Relaxed point defects in SrLa3Al4O12 (P4/mmm)

Each is one defect in a periodic cell, named by the atoms that it adds and removes. Nearby atoms may have rearranged, and its site needn't be the most stable one. Unless it was free, the lattice is the bulk crystal's, which may come from another functional.

One O vacancy (Al20La15O59Sr5, net moment 1.5 μB), relaxed in r2SCAN:
99
Lattice="-3.793 0 15.153 0 -7.5861 -15.153 11.3791 -3.793 -15.153" pbc="T T T"
Al 9.501 -9.486 -24.612
O 5.735 -9.484 -22.729
O 9.434 -9.486 -22.719
Al 5.69 -9.485 -20.821
O 7.585 -9.481 -20.809
Al 9.481 -9.483 -20.82
O 9.484 -7.585 -20.843
O 5.662 -9.483 -18.944
La 7.584 -7.594 -18.895
O 7.586 -9.484 -17.133
O 5.687 -7.589 -17.086
O 9.482 -7.59 -17.09
Al 5.702 -9.484 -16.993
Al 9.483 -5.689 -17.011
Sr 3.792 -7.586 -15.182
Sr 7.599 -7.532 -15.196
O 5.778 -9.477 -15.083
O 5.709 -5.693 -15.128
O 9.481 -5.69 -15.135
Al 5.495 -9.463 -13.276
Al 5.747 -5.695 -13.273
Al 9.482 -5.69 -13.279
O 5.881 -7.654 -13.186
O 1.704 -7.518 -13.186
O 7.628 -5.613 -13.169
O 9.599 -3.704 -13.18
O 3.722 -9.394 -13.145
O 3.863 -5.779 -13.147
O 5.846 -9.47 -11.403
O 1.742 -5.703 -11.403
La 7.559 -3.802 -11.377
La -0.017 -7.663 -11.308
La 3.792 -7.586 -11.322
La 7.602 -7.509 -11.308
O 5.732 -5.706 -11.339
O 3.813 -9.485 -9.534
O 1.912 -7.582 -9.454
O 5.673 -7.59 -9.455
Al 1.878 -5.686 -9.459
O 3.773 -5.687 -9.532
Al 5.679 -5.687 -9.457
O 5.689 -3.793 -9.466
O 9.479 -3.791 -9.455
O 0 -5.689 -9.377
O 7.584 -5.696 -9.436
O 1.944 -5.683 -7.565
O 5.65 -5.689 -7.574
La 7.591 -3.792 -7.551
La 0.002 -7.582 -7.537
La 3.793 -7.586 -7.543
La -0.002 -3.798 -7.535
La 3.787 -3.794 -7.549
O -1.895 -7.587 -5.689
O 1.895 -7.587 -5.692
O 0.001 -5.691 -5.725
Al 1.9 -5.689 -5.664
O 3.793 -5.69 -5.659
Al 5.686 -5.687 -5.664
O 7.582 -5.686 -5.697
O 1.893 -3.793 -5.68
O 5.691 -3.793 -5.692
O 3.795 -1.901 -5.714
O -1.866 -5.689 -3.792
O 1.867 -5.698 -3.785
O 5.699 -5.688 -3.787
O 1.912 -1.891 -3.787
La 0 -7.587 -3.731
La -0.004 -3.799 -3.728
La 3.796 -3.787 -3.732
La 7.588 -3.786 -3.744
O 3.792 -5.687 -1.956
O -1.894 -7.584 -1.935
O -0.012 -5.691 -1.901
O 1.896 -3.793 -1.941
O 5.688 -3.789 -1.937
O 0.001 -1.9 -1.949
O 3.802 -1.894 -1.905
Al -1.91 -5.689 -1.839
Al 1.889 -5.69 -1.847
Al 1.902 -1.897 -1.847
Sr 0.019 -3.786 -0.002
Sr 3.773 -3.8 -0.003
O 1.879 -1.893 0.025
Sr -0.014 -0.055 -0.043
O -1.988 -5.696 0.07
Al -1.703 -5.71 1.877
Al 1.838 -1.891 1.881
O -2.013 -3.882 1.973
O 1.896 -3.793 1.999
O -0.042 -1.974 1.983
La 0.026 -3.784 3.776
O -1.896 -1.896 3.817
O 1.852 -1.881 3.815
O -1.893 -3.795 5.696
Al -1.897 -1.897 5.714
O 0.001 -1.89 5.722
Al 1.907 -1.899 5.696
O -1.902 -1.9 7.589
Al -1.897 -1.898 9.487
